Relaxed structures from a DFT study of an O vacancy in a stack of orthorhombic Hf0.5Zr0.5O2 between W(001) electrodes

They can include metastable forms and reference structures, such as a clean host or a free molecule. Learned potentials proposed many of the starting structures, and made any amorphous part.

A periodic cell (Hf30O119W78Zr30), relaxed in r2SCAN:
257
Lattice="11.3919 0 0 0.3881 11.6729 0 0.2704 -0.4301 26.0584" pbc="T T T"
W 8.225 4.262 0.041
W 1.356 5.335 0.033
W 10.126 6.981 0.024
W 9.405 11.465 0.044
W 10.813 2.415 0.091
W 11.214 0.195 1.44
W 8.618 2.019 1.411
W 6.087 3.806 1.429
W 10.476 4.72 1.45
W 7.908 6.518 1.409
W 9.746 9.184 1.426
W 2.741 10.044 1.425
W 7.15 10.975 1.394
W 4.17 1.124 1.53
W 1.654 2.927 1.454
W 3.522 5.561 1.513
W 0.933 7.412 1.468
W 5.371 8.299 1.457
W 6.424 1.555 3.037
W 5.73 6.052 3.046
W 4.965 10.51 3.034
W 2.023 0.65 3.087
W 10.845 2.465 3.093
W 3.861 3.35 3.098
W 8.273 4.266 3.092
W 1.284 5.137 3.102
W 10.114 6.95 3.091
W 3.152 7.818 3.053
W 7.56 8.737 3.061
W 0.584 9.623 3.084
W 9.402 11.424 3.064
W 7.19 10.979 4.514
W 11.236 0.201 4.591
W 4.23 1.091 4.593
W 8.643 2.012 4.575
W 1.671 2.893 4.601
W 6.076 3.8 4.581
W 10.459 4.707 4.613
W 3.501 5.58 4.637
W 7.918 6.509 4.628
W 0.94 7.374 4.622
W 5.358 8.268 4.623
W 9.785 9.174 4.628
W 2.791 10.07 4.588
W 6.48 1.594 6.197
W 10.851 2.456 6.197
W 3.876 3.355 6.248
W 1.251 5.069 6.223
W 5.718 5.978 6.178
W 3.134 7.812 6.199
W 7.597 8.8 6.221
W 0.644 9.641 6.219
W 4.984 10.473 6.18
W 9.41 11.403 6.163
W 2.041 0.621 6.268
W 8.231 4.25 6.265
W 10.115 6.911 6.278
W 7.191 11.047 7.472
W 4.304 1.096 7.581
W 11.104 0.161 7.669
W 8.878 1.985 7.691
W 1.672 2.872 7.662
W 6.018 3.815 7.724
W 10.328 4.678 7.739
W 0.948 7.341 7.695
W 2.904 9.992 7.7
W 3.424 5.605 7.815
W 7.872 6.818 7.817
W 5.372 7.897 7.815
W 10.121 9.133 7.889
O 9.862 0.993 9.333
O 1.92 6.173 9.264
O 4.412 6.868 9.287
O 7.124 11.083 9.384
O 4.397 0.988 9.592
O 0.877 2.445 9.634
Hf 2.356 0.731 9.734
O 6.05 3.384 9.719
O 10.97 4.796 9.748
O 3.166 10.336 9.671
O 9.668 9.735 9.784
Hf 7.724 9.184 9.938
Hf 6.348 1.313 10.221
Hf 9.109 5.945 10.199
Hf 10.277 2.827 10.31
Hf 1.735 4.292 10.262
Hf 5.501 5.276 10.341
Hf 4.267 8.79 10.381
Hf 11.025 11.119 10.528
Hf 0.934 7.485 10.56
O 3.581 4.635 11.223
O 6.07 9.176 11.267
O 1.133 -0.081 11.379
O 2.621 2.122 11.439
O 7.909 2.209 11.428
O 10.519 6.895 11.418
O 11.804 9.256 11.417
O 7.378 5.85 11.465
O 9.383 4.319 11.576
O 2.669 8.109 11.58
O 7.473 11.424 11.64
O 4.946 6.918 11.658
O 10.417 1.33 11.815
O 8.345 8.358 11.831
O 0.46 3.534 11.919
O 1.417 5.888 11.87
O 5.242 1.346 12.064
O 3.975 10.38 12.082
O 5.758 4.141 12.258
O 9.97 10.661 12.288
Zr 0.979 1.652 12.693
Zr 4.133 2.918 12.661
Zr 7.688 3.919 12.749
Zr 6.615 7.557 12.713
Zr 2.104 9.955 12.713
Zr 8.522 0.651 12.778
Zr 11.012 5.195 12.846
Zr 3.33 6.269 12.759
Zr 10.138 8.687 12.773
Zr 5.799 11.001 12.757
O 5.994 9.225 13.945
O 1.1 -0.079 13.963
O 2.644 2.076 14.017
O 3.454 4.579 13.961
O 10.435 6.931 14.004
O 0.596 9.069 14.019
O 7.983 2.292 14.065
O 9.504 4.449 14.086
O 5.057 6.724 14.091
O 7.51 11.425 14.139
O 2.602 7.278 14.437
O 11.584 2.604 14.485
O 0.839 5.218 14.546
O 7.779 7.515 14.477
O 4.668 0.21 14.583
O 9.802 0.57 14.582
O 5.286 2.87 14.612
O 7.111 4.941 14.586
O 9.541 9.512 14.618
O 3.232 9.861 14.584
Hf 2.769 0.19 15.326
Hf 9.729 2.524 15.317
Hf 1.903 3.614 15.309
Hf 5.2 4.862 15.274
Hf 0.723 7.239 15.303
Hf 4.329 8.316 15.307
Hf 7.629 9.568 15.315
Hf 11.245 10.656 15.265
Hf 6.335 1.308 15.357
Hf 8.78 5.981 15.361
O 3.45 4.368 16.522
O 10.361 6.676 16.536
O 5.862 9.04 16.533
O 2.505 1.88 16.582
O 7.895 2.038 16.616
O 9.423 4.188 16.608
O 4.985 6.553 16.599
O 7.355 11.186 16.623
O 1.371 11.354 16.553
O 0.502 8.864 16.656
O 0.745 3.631 17.042
O 1.409 6.257 17.041
O 3.19 8.308 17.044
O 8.313 8.528 17.014
O 10.11 10.629 16.973
O 5.227 1.309 17.11
O 10.356 1.604 17.061
O 5.889 3.969 17.114
O 3.8 10.945 17.094
O 7.688 5.923 17.217
Zr 7.771 3.83 17.829
Zr 3.281 6.282 17.799
Zr 10.171 8.607 17.838
Zr 8.684 0.422 17.884
Zr 0.823 1.582 17.89
Zr 4.164 2.857 17.892
Zr 11.059 5.15 17.851
Zr 6.606 7.53 17.866
Zr 2.122 9.845 17.94
Zr 5.669 10.969 17.9
O 7.07 -0.154 19.137
O 1.222 -0.062 19.119
O 3.519 4.618 19.061
O 10.567 6.951 19.063
O 6.061 9.283 19.11
O 2.647 2.136 19.184
O 8.074 2.283 19.197
O 9.436 4.528 19.188
O 5.2 6.719 19.219
O 9.462 9.814 19.328
O 0.636 9.119 19.447
O 9.905 0.579 19.516
O 11.545 2.653 19.582
O 5.442 2.984 19.638
O 0.934 5.201 19.562
O 2.775 7.281 19.557
O 7.916 7.604 19.648
O 3.473 9.888 19.597
O 4.696 0.359 19.656
Hf 0.908 7.104 20.341
Hf 7.692 9.674 20.3
Hf 2.839 0.144 20.43
Hf 9.686 2.607 20.429
Hf 5.075 4.99 20.39
Hf 6.417 1.361 20.508
Hf 1.963 3.612 20.48
Hf 8.989 6.144 20.502
O 7.106 4.844 20.565
Hf 4.37 8.298 20.581
Hf 11.1 10.663 20.568
O 10.65 6.751 21.535
O 3.642 4.202 21.589
O 7.576 11.219 21.593
O 2.474 1.775 21.71
O 6.13 8.96 21.707
O 1.402 11.168 21.718
O 7.873 2.357 21.803
O 9.587 4.389 21.815
O 10.181 1.123 21.883
O 4.827 6.524 21.876
O 10.088 9.607 21.86
O 0.603 3.413 22.047
O 1.664 6.041 21.991
O 3.001 8.564 21.997
O 5.366 1.311 22.23
O 7.95 6.451 22.343
O 4.109 11.102 22.26
Zr 7.616 4.413 22.642
Zr 0.657 1.388 22.685
Zr 11.307 5.311 22.863
Zr 6.133 10.868 23.033
Zr 3.327 5.368 23.343
Zr 6.332 7.41 23.312
Zr 2.769 9.887 23.448
Zr 8.845 1.333 23.548
Zr 3.792 1.477 23.498
O 6.193 5.246 23.866
O 7.847 8.735 23.948
Zr 10.054 9.012 23.934
O 1.97 0.468 24.036
O 0.829 9.308 23.998
O 7.025 0.56 24.076
O 3.834 3.436 24.1
O 1.496 4.838 24.148
O 10.461 6.727 24.122
O 5.013 9.37 24.07
O 9.858 11.109 24.101
O 10.846 1.956 24.22
O 8.462 3.363 24.177
W 5.84 5.762 25.823
W 6.352 0.904 25.876
W 5.016 10.243 25.877
W 2.413 0.222 26.031
W 4.216 2.889 26.024
W 3.63 7.103 25.974
W 7.775 8.351 25.99
W 0.884 9.22 26.008

A periodic cell (Hf30O119W78Zr30), relaxed in r2SCAN:
257
Lattice="11.3919 0 0 0.3881 11.6729 0 0.2704 -0.4301 26.0584" pbc="T T T"
W 8.268 4.195 0.036
W 10.212 6.915 0.034
W 10.865 2.396 0.076
W 4.001 3.303 0.073
W 9.478 11.425 0.052
W 8.677 1.987 1.422
W 1.712 2.882 1.45
W 10.545 4.677 1.428
W 7.977 6.469 1.44
W 9.801 9.14 1.439
W 2.8 10.02 1.433
W 7.24 10.938 1.426
W 11.265 0.17 1.458
W 4.226 1.08 1.54
W 6.144 3.769 1.46
W 3.591 5.527 1.509
W 0.988 7.381 1.473
W 5.424 8.287 1.505
W 2.075 0.619 3.103
W 6.48 1.524 3.061
W 10.9 2.433 3.089
W 3.908 3.321 3.124
W 8.338 4.228 3.106
W 1.336 5.1 3.064
W 5.782 6.022 3.072
W 10.171 6.914 3.097
W 3.201 7.788 3.068
W 7.613 8.7 3.082
W 0.632 9.591 3.103
W 5.02 10.481 3.062
W 9.457 11.384 3.08
W 7.245 10.954 4.534
W 11.284 0.176 4.603
W 4.281 1.067 4.609
W 8.695 1.985 4.584
W 1.721 2.869 4.603
W 6.126 3.776 4.598
W 10.512 4.679 4.611
W 3.545 5.556 4.641
W 7.971 6.479 4.642
W 0.987 7.344 4.626
W 5.405 8.242 4.648
W 9.835 9.144 4.642
W 2.836 10.043 4.6
W 6.524 1.577 6.211
W 10.896 2.433 6.197
W 1.292 5.046 6.212
W 5.757 5.958 6.194
W 3.174 7.79 6.21
W 7.638 8.778 6.235
W 0.684 9.615 6.235
W 5.027 10.451 6.194
W 9.457 11.377 6.176
W 2.082 0.6 6.281
W 3.916 3.337 6.265
W 8.276 4.23 6.273
W 10.159 6.888 6.287
W 7.233 11.036 7.48
W 4.337 1.077 7.592
W 11.146 0.141 7.681
W 8.917 1.97 7.689
W 1.703 2.857 7.668
W 6.053 3.802 7.737
W 10.37 4.656 7.735
W 0.99 7.318 7.695
W 2.937 9.976 7.708
W 3.453 5.587 7.825
W 7.903 6.798 7.818
W 5.4 7.882 7.828
W 10.145 9.118 7.898
O 9.882 0.987 9.331
O 1.937 6.168 9.27
O 4.431 6.859 9.297
O 7.162 11.081 9.388
O 4.406 0.97 9.604
O 0.884 2.439 9.635
Hf 2.361 0.723 9.739
O 6.06 3.382 9.728
O 10.98 4.791 9.744
O 3.173 10.328 9.678
O 9.678 9.714 9.791
Hf 7.727 9.171 9.937
Hf 6.352 1.309 10.227
Hf 9.111 5.934 10.196
Hf 10.285 2.822 10.313
Hf 1.74 4.285 10.267
Hf 5.498 5.269 10.355
Hf 4.269 8.781 10.386
Hf 11.024 11.116 10.534
Hf 0.933 7.484 10.556
O 3.575 4.641 11.235
O 6.067 9.182 11.262
O 1.131 -0.08 11.38
O 2.618 2.129 11.435
O 7.912 2.209 11.42
O 10.511 6.902 11.396
O 11.8 9.255 11.418
O 7.374 5.852 11.461
O 9.379 4.315 11.561
O 2.662 8.11 11.579
O 7.458 11.434 11.644
O 4.939 6.918 11.676
O 10.413 1.331 11.818
O 8.33 8.357 11.834
O 0.455 3.538 11.914
O 1.408 5.891 11.872
O 5.237 1.362 12.072
O 3.962 10.381 12.094
O 5.747 4.141 12.252
O 9.958 10.671 12.289
Zr 0.969 1.659 12.693
Zr 4.122 2.929 12.668
Zr 7.677 3.933 12.738
Zr 6.599 7.572 12.727
Zr 2.092 9.956 12.717
Zr 8.509 0.663 12.78
Zr 11.005 5.2 12.843
Zr 3.316 6.281 12.772
Zr 10.124 8.696 12.763
Zr 5.784 11.016 12.759
O 5.966 9.24 13.94
O 1.077 -0.071 13.96
O 2.624 2.086 14.007
O 3.434 4.594 13.973
O 10.419 6.944 13.967
O 0.567 9.09 14.015
O 7.099 -0.228 14.132
O 7.952 2.309 14.053
O 9.476 4.459 14.058
O 5.03 6.742 14.121
O 2.568 7.301 14.428
O 11.559 2.622 14.479
O 7.76 7.551 14.477
O 4.647 0.225 14.587
O 9.768 0.595 14.59
O 5.25 2.898 14.632
O 7.071 4.965 14.558
O 0.808 5.238 14.559
O 9.517 9.529 14.624
O 3.203 9.872 14.599
Hf 2.75 0.204 15.314
Hf 9.692 2.563 15.32
Hf 1.885 3.629 15.302
Hf 5.169 4.886 15.31
Hf 8.753 5.996 15.329
Hf 0.687 7.275 15.299
Hf 4.285 8.32 15.331
Hf 7.597 9.593 15.307
Hf 11.209 10.677 15.26
Hf 6.32 1.341 15.353
O 3.395 4.399 16.544
O 10.326 6.729 16.479
O 5.82 9.07 16.528
O 1.331 11.396 16.543
O 2.494 1.895 16.552
O 7.866 2.085 16.596
O 9.39 4.247 16.576
O 4.925 6.57 16.647
O 11.85 8.912 16.635
O 7.33 11.232 16.598
O 0.731 3.641 17.037
O 8.245 8.612 17.04
O 10.074 10.676 16.994
O 5.209 1.341 17.119
O 10.327 1.651 17.063
O 5.839 3.994 17.145
O 7.658 5.996 17.141
O 1.372 6.312 17.056
O 3.149 8.327 17.069
O 3.754 10.968 17.105
Zr 8.634 0.508 17.835
Zr 11.024 5.177 17.768
Zr 10.097 8.685 17.834
Zr 0.819 1.575 17.86
Zr 4.111 2.876 17.883
Zr 7.722 3.947 17.888
Zr 3.221 6.323 17.896
Zr 6.538 7.546 17.873
Zr 2.061 9.863 17.911
Zr 5.638 10.997 17.863
O 10.435 6.957 18.974
O 7.064 -0.173 19.103
O 1.184 -0.063 19.12
O 2.585 2.169 19.113
O 9.546 4.449 19.128
O 3.533 4.638 19.109
O 5.959 9.322 19.112
O 8 2.297 19.187
O 5.101 6.839 19.271
O 0.579 9.15 19.367
O 9.817 0.592 19.512
O 0.871 5.248 19.538
O 9.464 9.768 19.451
O 4.677 0.311 19.635
O 11.536 2.606 19.578
O 7.845 7.645 19.584
O 3.359 9.833 19.636
O 2.661 7.295 19.665
O 5.265 2.906 19.765
O 7.1 4.896 19.762
Hf 0.686 7.197 20.248
Hf 8.857 6.062 20.331
Hf 7.611 9.665 20.257
Hf 6.455 1.335 20.445
Hf 9.673 2.566 20.425
Hf 1.823 3.628 20.367
Hf 5.156 4.969 20.39
Hf 2.835 0.066 20.465
Hf 4.361 8.338 20.619
Hf 11.142 10.749 20.567
O 10.422 6.683 21.446
O 3.353 4.438 21.648
O 7.557 11.18 21.602
O 2.571 1.846 21.657
O 9.451 4.3 21.736
O 6.182 8.92 21.722
O 1.468 11.248 21.679
O 7.923 2.206 21.775
O 10.303 1.066 21.888
O 4.874 6.509 21.892
O 10.434 9.562 21.935
O 0.587 3.437 22.029
O 7.682 6.241 22.041
O 1.337 6.407 22.001
O 5.309 1.213 22.148
O 4.111 10.813 22.134
O 3.132 8.272 22.285
Zr 4.242 2.822 22.559
Zr 7.499 4.278 22.658
Zr 0.807 1.363 22.764
Zr 11.172 5.298 22.796
Zr 6.036 10.959 22.996
Zr 3.077 6.275 23.057
Zr 6.422 7.39 23.326
Zr 8.887 1.249 23.514
Zr 2.89 9.857 23.658
Zr 10.215 8.935 23.922
O 6.973 0.622 24.046
O 1.53 5.025 24.006
O 8.056 8.456 23.974
O 0.947 9.208 24.033
O 1.917 0.268 24.113
O 6.448 5.349 24.062
O 10.4 6.662 24.111
O 5.21 9.372 24.128
O 9.787 11.018 24.105
O 10.854 1.936 24.205
O 8.401 3.259 24.188
O 3.963 3.454 24.331
W 6.452 0.809 25.919
W 1.753 5.014 25.916
W 5.962 5.81 25.919
W 5.184 10.199 25.945
W 2.415 0.102 26.044
W 3.633 7.125 25.982
W 7.816 8.228 26.017
W 0.917 9.18 26.049

A periodic cell (Hf30O119W78Zr30, net moment 1 μB), relaxed in r2SCAN:
257
Lattice="11.3919 0 0 0.3881 11.6729 0 0.2704 -0.4301 26.0584" pbc="T T T"
W 3.967 3.33 0.009
W 8.26 4.233 0.031
W 10.196 6.935 0.027
W 9.477 11.466 0.048
W 10.843 2.407 0.074
W 11.268 0.195 1.449
W 8.67 2.009 1.422
W 1.703 2.92 1.438
W 6.142 3.802 1.45
W 10.538 4.706 1.424
W 7.971 6.501 1.427
W 9.8 9.169 1.427
W 2.809 10.055 1.409
W 7.226 10.967 1.419
W 4.223 1.12 1.534
W 3.588 5.556 1.503
W 0.985 7.409 1.461
W 5.426 8.304 1.49
W 6.473 1.553 3.049
W 5.02 10.51 3.047
W 2.075 0.648 3.096
W 10.892 2.46 3.086
W 3.905 3.351 3.107
W 8.329 4.256 3.097
W 1.332 5.13 3.06
W 5.778 6.047 3.064
W 10.167 6.941 3.089
W 3.2 7.822 3.053
W 7.61 8.727 3.072
W 0.633 9.619 3.091
W 9.453 11.411 3.071
W 7.24 10.979 4.527
W 11.283 0.199 4.593
W 4.277 1.091 4.601
W 8.691 2.011 4.58
W 1.717 2.895 4.594
W 6.121 3.799 4.592
W 10.511 4.704 4.605
W 3.543 5.58 4.635
W 7.969 6.502 4.635
W 0.987 7.369 4.615
W 5.404 8.266 4.638
W 9.835 9.167 4.633
W 2.837 10.068 4.589
W 6.519 1.596 6.205
W 10.895 2.454 6.193
W 1.291 5.068 6.208
W 5.757 5.977 6.188
W 3.175 7.81 6.2
W 7.637 8.8 6.228
W 0.685 9.636 6.226
W 5.027 10.473 6.188
W 9.455 11.399 6.167
W 2.081 0.62 6.274
W 3.915 3.355 6.254
W 8.274 4.251 6.268
W 10.159 6.911 6.28
W 7.233 11.053 7.478
W 4.332 1.094 7.59
W 11.139 0.156 7.676
W 8.92 1.989 7.687
W 1.705 2.875 7.662
W 6.054 3.815 7.732
W 10.366 4.677 7.735
W 0.992 7.339 7.689
W 2.941 9.994 7.701
W 3.453 5.599 7.82
W 7.908 6.819 7.815
W 5.401 7.892 7.825
W 10.147 9.138 7.893
O 9.886 0.997 9.331
O 1.935 6.182 9.266
O 4.434 6.867 9.295
O 7.159 11.091 9.387
O 4.402 0.984 9.602
O 0.899 2.451 9.631
Hf 2.361 0.726 9.744
O 6.064 3.381 9.723
O 10.98 4.801 9.747
O 3.178 10.335 9.676
O 9.675 9.723 9.788
Hf 7.725 9.178 9.941
Hf 6.348 1.308 10.237
Hf 9.101 5.93 10.2
Hf 10.299 2.826 10.312
Hf 1.737 4.304 10.259
Hf 5.488 5.261 10.357
Hf 4.262 8.781 10.389
Hf 11.021 11.119 10.536
Hf 0.924 7.485 10.558
O 3.568 4.631 11.238
O 6.061 9.174 11.262
O 1.126 -0.087 11.383
O 7.899 2.202 11.434
O 10.503 6.897 11.399
O 11.795 9.252 11.421
O 2.618 2.099 11.458
O 7.367 5.841 11.462
O 9.381 4.306 11.571
O 2.657 8.106 11.581
O 7.457 11.42 11.649
O 4.933 6.909 11.677
O 10.41 1.331 11.817
O 8.327 8.354 11.836
O 0.463 3.533 11.912
O 1.402 5.891 11.873
O 5.233 1.347 12.076
O 3.958 10.369 12.1
O 5.742 4.125 12.255
O 9.96 10.666 12.291
Zr 0.964 1.65 12.705
Zr 4.117 2.914 12.679
Zr 7.674 3.921 12.745
Zr 6.598 7.56 12.727
Zr 2.088 9.949 12.723
Zr 8.506 0.653 12.787
Zr 3.312 6.27 12.775
Zr 10.122 8.687 12.768
Zr 5.781 11.004 12.767
Zr 11.002 5.189 12.85
O 5.969 9.224 13.943
O 1.08 -0.08 13.967
O 2.62 2.073 14.032
O 3.432 4.58 13.975
O 10.426 6.933 13.973
O 0.568 9.078 14.019
O 7.95 2.299 14.064
O 9.476 4.45 14.076
O 5.029 6.729 14.119
O 7.485 11.433 14.139
O 2.57 7.285 14.438
O 11.552 2.614 14.484
O 7.761 7.526 14.478
O 4.642 0.207 14.596
O 9.77 0.583 14.591
O 5.249 2.876 14.633
O 7.069 4.949 14.566
O 0.813 5.22 14.563
O 9.516 9.514 14.623
O 3.203 9.858 14.612
Hf 2.745 0.19 15.336
Hf 9.683 2.551 15.335
Hf 1.879 3.61 15.315
Hf 5.168 4.864 15.306
Hf 0.688 7.253 15.302
Hf 4.287 8.304 15.334
Hf 7.598 9.573 15.309
Hf 11.21 10.667 15.266
Hf 6.321 1.322 15.364
Hf 8.747 5.972 15.353
O 3.399 4.376 16.545
O 10.333 6.699 16.49
O 5.823 9.048 16.53
O 1.336 11.364 16.549
O 2.486 1.876 16.591
O 7.862 2.055 16.612
O 9.374 4.22 16.607
O 4.928 6.547 16.639
O 11.86 8.886 16.639
O 7.329 11.203 16.607
O 0.727 3.62 17.05
O 8.251 8.571 17.028
O 10.072 10.649 16.987
O 5.202 1.311 17.125
O 10.332 1.626 17.062
O 5.84 3.971 17.139
O 1.377 6.288 17.069
O 3.165 8.3 17.09
O 3.757 10.941 17.126
O 7.655 5.966 17.171
Zr 11.035 5.147 17.8
Zr 10.107 8.648 17.816
Zr 8.632 0.48 17.852
Zr 0.797 1.569 17.901
Zr 4.115 2.849 17.897
Zr 7.699 3.92 17.937
Zr 3.232 6.28 17.886
Zr 6.539 7.522 17.872
Zr 2.073 9.839 17.92
Zr 5.643 10.977 17.877
O 10.447 6.933 18.983
O 7.041 -0.179 19.113
O 1.189 -0.096 19.108
O 3.527 4.583 19.093
O 5.945 9.281 19.111
O 2.628 2.098 19.192
O 8.023 2.263 19.195
O 9.551 4.437 19.151
O 5.114 6.755 19.26
O 0.584 9.111 19.367
O 9.458 9.761 19.408
O 9.862 0.574 19.485
O 11.558 2.58 19.621
O 0.905 5.203 19.574
O 7.848 7.64 19.588
O 4.671 0.276 19.674
O 5.338 2.909 19.715
O 2.695 7.262 19.671
O 3.355 9.827 19.705
O 7.129 4.878 19.871
Hf 7.622 9.666 20.24
Hf 8.869 6.072 20.345
Hf 0.718 7.142 20.25
Hf 9.668 2.585 20.408
Hf 5.096 4.926 20.435
Hf 2.803 0.101 20.46
Hf 6.391 1.335 20.502
Hf 1.945 3.599 20.479
Hf 11.135 10.702 20.52
Hf 4.377 8.287 20.584
O 10.461 6.669 21.449
O 3.384 4.504 21.644
O 7.638 11.175 21.588
O 1.398 11.261 21.648
O 2.524 1.791 21.747
O 6.173 8.954 21.708
O 7.846 2.281 21.786
O 9.478 4.302 21.764
O 10.188 1.1 21.871
O 4.961 6.498 21.884
O 10.375 9.558 21.911
O 0.579 3.441 22.049
O 1.361 6.446 22.049
O 7.778 6.302 22.104
O 5.331 1.185 22.226
O 3.225 8.259 22.305
O 4.081 10.955 22.281
Zr 7.52 4.31 22.625
Zr 0.667 1.392 22.681
Zr 11.188 5.314 22.828
Zr 3.125 6.143 23.011
Zr 6.151 10.87 22.987
Zr 6.437 7.4 23.321
Zr 8.852 1.291 23.517
Zr 3.763 1.436 23.512
Zr 2.924 9.792 23.689
Zr 10.208 8.978 23.886
O 1.951 0.411 24.049
O 1.559 4.985 24.008
O 6.418 5.356 24.03
O 8.037 8.56 23.961
O 0.951 9.246 24.018
O 7.04 0.533 24.069
O 10.416 6.722 24.107
O 5.239 9.345 24.145
O 9.856 11.06 24.106
O 10.827 1.943 24.206
O 4.082 3.257 24.184
O 8.375 3.281 24.19
W 6.449 0.841 25.903
W 1.771 5.029 25.918
W 5.964 5.812 25.892
W 5.199 10.252 25.927
W 3.632 7.136 25.976
W 7.811 8.271 26.007
W 0.942 9.211 26.042
W 2.422 0.224 26.055
